Relaxed structures: I4/mmm Bi2O2Te(112) on P42/m La2Pd2O5(100)

1 cell of Bi2O2Te(112) on 1 of La2Pd2O5(100), with [1-10] along [001]; the film is strained by −0.3% and −3.8% in the plane and +1.9% along its normal. The learned potential PET-MAD placed the film on the substrate, for up to three pairs of terminations. DFT then relaxed up to 6 Å on each side of the interface, with the rest of the substrate held and the rest of the film rigid, and the same atoms of each slab alone.

The interface (18 Bi, 16 La, 58 O, 16 Pd and 9 Te atoms), relaxed in r2SCAN+rVV10:
117
Lattice="5.6108 0 0 0 6.6778 0 0 0 64" pbc="T T F"
O 4.082 0.408 7.365
La 5.45 1.923 8.07
O 4.24 3.913 8.639
O 1.417 3.99 8.589
La 2.979 5.958 8.896
Pd 2.761 2.702 9.356
O 1.38 1.311 9.885
Pd 0.048 4.626 9.923
O 4.141 1.349 10.012
Pd 5.609 2.057 11.234
O 1.47 5.348 11.193
O 4.185 5.35 11.156
Pd 2.825 3.996 11.847
La 2.797 0.708 12.141
O 1.382 2.719 12.566
O 4.261 2.724 12.585
La 0 4.918 13.189
O 1.403 0 13.902
O 4.208 0 13.902
La 0 1.76 14.615
O 1.36 3.973 15.24
O 4.251 3.973 15.24
La 2.805 5.965 15.662
Pd 2.805 2.705 15.966
O 1.445 1.339 16.607
O 4.165 1.339 16.607
Pd 0 4.614 16.607
Pd 0 2.064 17.875
O 1.445 5.339 17.875
O 4.165 5.339 17.875
Pd 2.805 3.973 18.515
La 2.805 0.713 18.82
O 1.36 2.705 19.241
O 4.251 2.705 19.241
La 0 4.918 19.866
O 1.403 0 20.579
O 4.208 0 20.579
La 0 1.76 21.293
O 1.36 3.973 21.918
O 4.251 3.973 21.918
La 2.805 5.965 22.339
Pd 2.805 2.705 22.644
O 1.445 1.339 23.284
O 4.165 1.339 23.284
Pd 0 4.614 23.285
Pd 0 2.064 24.552
O 1.445 5.339 24.553
O 4.165 5.339 24.553
Pd 2.805 3.973 25.193
La 2.805 0.713 25.498
O 1.36 2.705 25.919
O 4.251 2.705 25.919
La 0 4.918 26.544
O 1.403 0 27.257
O 4.208 0 27.257
La 0 1.76 27.97
O 1.341 3.964 28.595
O 4.239 3.965 28.59
La 2.801 5.941 29.002
Pd 2.797 2.697 29.315
O 1.452 1.329 29.987
O 4.16 1.335 29.957
Pd 5.597 4.638 29.96
Pd 5.596 2.072 31.231
O 1.4 5.367 31.208
O 4.201 5.396 31.272
Pd 2.804 4.019 31.803
La 2.799 0.718 32.093
O 4.198 2.755 32.537
O 1.387 2.746 32.551
La 0.044 4.685 33.291
O 2.129 6.056 33.794
Bi 2.555 2.481 35.082
Te 5.18 0.788 35.223
O 3.889 4.171 35.372
O 1.078 4.107 35.487
Bi 2.485 5.817 35.918
Bi 5.281 3.719 37.276
Te 2.42 1.997 38.005
O 1.001 5.308 38.082
O 3.875 5.298 38.081
Bi 5.236 0.244 38.842
Bi 2.44 4.78 39.761
Te 5.234 3.089 40.639
O 1.014 6.43 40.633
O 3.846 6.43 40.633
Bi 2.432 1.4 41.457
Bi 5.239 5.885 42.42
O 1.041 0.849 43.255
O 3.82 0.849 43.255
Te 2.429 4.186 43.261
Bi 5.237 2.497 44.079
Bi 2.433 0.304 45.042
O 1.014 1.946 45.877
O 3.846 1.946 45.877
Te 5.234 5.282 45.882
Bi 2.432 3.594 46.7
Bi 5.239 1.401 47.664
O 1.041 3.042 48.499
O 3.82 3.042 48.498
Te 2.429 6.379 48.504
Bi 5.237 4.69 49.322
Bi 2.433 2.498 50.285
Te 5.234 0.798 51.126
O 1.014 4.139 51.12
O 3.846 4.139 51.121
Bi 2.432 5.787 51.944
Bi 5.237 3.619 52.939
Te 2.431 1.902 53.734
O 1.056 5.225 53.709
O 3.806 5.226 53.709
Bi 5.238 0.275 54.683
Bi 2.433 4.793 55.477
O 1.097 6.394 56.221
O 3.765 6.4 56.218
Te 5.231 3.006 56.443
Bi 2.43 1.397 56.657

The strained slab of I4/mmm Bi2O2Te(112) alone (18 Bi, 18 O and 9 Te atoms), relaxed in r2SCAN+rVV10:
45
Lattice="5.6108 0 0 0 6.6778 0 0 0 34.56" pbc="T T F"
Bi 2.401 2.496 6.444
Te 5.208 0.838 6.721
O 1.068 4.144 6.939
O 3.735 4.143 6.94
Bi 2.402 5.752 7.701
Bi 5.207 3.577 8.464
Te 2.402 1.956 9.396
O 1.029 5.298 9.459
O 3.775 5.298 9.46
Bi 5.207 0.234 10.212
Bi 2.403 4.749 11.221
Te 5.205 3.058 12.04
O 0.985 6.4 12.035
O 3.817 6.4 12.035
Bi 2.403 1.37 12.859
Bi 5.21 5.855 13.822
O 1.012 0.818 14.657
O 3.791 0.818 14.656
Te 2.399 4.155 14.662
Bi 5.208 2.467 15.48
Bi 2.404 0.274 16.444
O 0.985 1.915 17.278
O 3.817 1.915 17.279
Te 5.205 5.252 17.284
Bi 2.403 3.563 18.102
Bi 5.21 1.37 19.065
O 1.012 3.012 19.901
O 3.791 3.012 19.9
Te 2.399 6.349 19.906
Bi 5.208 4.66 20.724
Bi 2.404 2.467 21.687
Te 5.205 0.768 22.528
O 0.985 4.109 22.522
O 3.817 4.109 22.522
Bi 2.403 5.757 23.346
Bi 5.208 3.588 24.341
Te 2.402 1.872 25.135
O 1.027 5.194 25.111
O 3.777 5.196 25.111
Bi 5.209 0.245 26.085
Bi 2.404 4.763 26.879
O 1.068 6.364 27.623
O 3.736 6.37 27.62
Te 5.202 2.976 27.845
Bi 2.401 1.366 28.059
